Relaxed crystal structures

Ca3LaCr2Ti2O12 (P1), relaxed in r2SCAN:
{"group": "P1", "cell": {"a": 5.391, "b": 5.428, "c": 7.612, "alpha": 89.9, "beta": 89.99, "gamma": 89.33}, "sites": [["Ca", "1a", 0, 0, 0], ["Ca", "1a", 0.0177, 0.9321, 0.4986], ["Ca", "1a", 0.5032, 0.4293, 0.5005], ["La", "1a", 0.5128, 0.4899, 0.0002], ["Cr", "1a", 0.0093, 0.4652, 0.2534], ["Cr", "1a", 0.5086, 0.9659, 0.7469], ["Ti", "1a", 0.0092, 0.4661, 0.7422], ["Ti", "1a", 0.509, 0.9643, 0.2568], ["O", "1a", 0.0667, 0.444, 0.0008], ["O", "1a", 0.2286, 0.1814, 0.71], ["O", "1a", 0.2264, 0.1858, 0.2899], ["O", "1a", 0.2941, 0.6782, 0.7165], ["O", "1a", 0.2974, 0.6802, 0.2841], ["O", "1a", 0.4384, 0.9652, -0.0022], ["O", "1a", 0.5796, 0.9718, 0.5028], ["O", "1a", 0.7261, 0.249, 0.7777], ["O", "1a", 0.7263, 0.2471, 0.2216], ["O", "1a", 0.7944, 0.7482, 0.209], ["O", "1a", 0.7892, 0.7508, 0.7907], ["O", "1a", 0.9381, 0.4897, 0.498]]}

Ca3LaCr2Ti2O12 (P1), relaxed in HSE06:
{"group": "P1", "cell": {"a": 5.379, "b": 5.433, "c": 7.602, "alpha": 89.85, "beta": 90.05, "gamma": 89.58}, "sites": [["Ca", "1a", 0, 0, 0], ["Ca", "1a", 0.0199, 0.9279, 0.4919], ["Ca", "1a", 0.5057, 0.4288, 0.4949], ["La", "1a", 0.5135, 0.4903, -0.0017], ["Cr", "1a", 0.0087, 0.466, 0.2478], ["Cr", "1a", 0.515, 0.961, 0.7447], ["Ti", "1a", 0.016, 0.4564, 0.7368], ["Ti", "1a", 0.5081, 0.9653, 0.2542], ["O", "1a", 0.068, 0.4454, -0.0083], ["O", "1a", 0.2317, 0.1793, 0.7044], ["O", "1a", 0.2304, 0.1797, 0.2839], ["O", "1a", 0.2962, 0.6776, 0.7122], ["O", "1a", 0.2997, 0.6816, 0.2785], ["O", "1a", 0.437, 0.9644, -0.0127], ["O", "1a", 0.5799, 0.9747, 0.5028], ["O", "1a", 0.7269, 0.2469, 0.7762], ["O", "1a", 0.7237, 0.2458, 0.217], ["O", "1a", 0.7885, 0.7521, 0.2042], ["O", "1a", 0.7816, 0.7554, 0.7866], ["O", "1a", 0.9371, 0.4914, 0.4993]]}

Ca5Y3Mn3Ti5O24 (P1), relaxed in r2SCAN:
{"group": "P1", "cell": {"a": 5.334, "b": 5.549, "c": 15.119, "alpha": 90.1, "beta": 90.12, "gamma": 90.59}, "sites": [["Ca", "1a", 0, 0, 0], ["Ca", "1a", -0.0069, 0.9936, 0.4955], ["Ca", "1a", 0.4726, 0.4995, 0.4958], ["Ca", "1a", 0.4903, 0.4018, 0.7447], ["Ca", "1a", 0.9755, 0.8999, 0.744], ["Y", "1a", 0.4728, 0.511, 0.001], ["Y", "1a", 0.5012, 0.3732, 0.2457], ["Y", "1a", 0.9666, 0.874, 0.246], ["Mn", "1a", 0.4768, 0.9385, 0.3714], ["Mn", "1a", 0.4827, 0.9441, 0.1218], ["Mn", "1a", 0.9886, 0.439, 0.1213], ["Ti", "1a", 0.4903, 0.9626, 0.8725], ["Ti", "1a", 0.4829, 0.9569, 0.6182], ["Ti", "1a", 0.9775, 0.4564, 0.872], ["Ti", "1a", 0.9918, 0.4386, 0.372], ["Ti", "1a", 0.977, 0.4537, 0.6207], ["O", "1a", 0.0628, 0.4634, 0.7476], ["O", "1a", 0.0909, 0.4728, 0.2451], ["O", "1a", 0.1738, 0.7459, 0.3913], ["O", "1a", 0.1918, 0.7316, 0.6011], ["O", "1a", 0.1976, 0.7275, 0.8969], ["O", "1a", 0.1994, 0.746, 0.0979], ["O", "1a", 0.2777, 0.2317, 0.6009], ["O", "1a", 0.2831, 0.2617, 0.3905], ["O", "1a", 0.2865, 0.2573, 0.099], ["O", "1a", 0.292, 0.2404, 0.8976], ["O", "1a", 0.3825, 0.9698, 0.2486], ["O", "1a", 0.4066, 0.9635, 0.7479], ["O", "1a", 0.5635, 0.9186, 0.4957], ["O", "1a", 0.5768, 0.9121, 0.995], ["O", "1a", 0.6957, 0.6513, 0.6419], ["O", "1a", 0.6928, 0.6446, 0.8523], ["O", "1a", 0.6959, 0.629, 0.1457], ["O", "1a", 0.6982, 0.6322, 0.3393], ["O", "1a", 0.7754, 0.152, 0.642], ["O", "1a", 0.7771, 0.1323, 0.1505], ["O", "1a", 0.7853, 0.1463, 0.8501], ["O", "1a", 0.7856, 0.144, 0.3437], ["O", "1a", 0.8873, 0.4155, 0.9961], ["O", "1a", 0.901, 0.4187, 0.4964]]}

CaLaCrTiO6 (Pc), relaxed in r2SCAN:
{"group": "Pc", "cell": {"a": 5.444, "b": 5.474, "c": 9.435, "beta": 125.24}, "sites": [["Ca", "2a", 0, 0.2121, 0], ["La", "2a", 0.4883, 0.2758, 0.5009], ["Cr", "2a", 0.7418, 0.251, 0.25], ["Ti", "2a", 0.2435, 0.2499, 0.7515], ["O", "2a", 0.0586, 0.03, 0.2848], ["O", "2a", 0.4149, 0.4661, 0.211], ["O", "2a", 0.4877, 0.0313, 0.7166], ["O", "2a", 0.5654, 0.2615, 0.9988], ["O", "2a", 0.9295, 0.2337, 0.5018], ["O", "2a", 0.9962, 0.462, 0.7888]]}
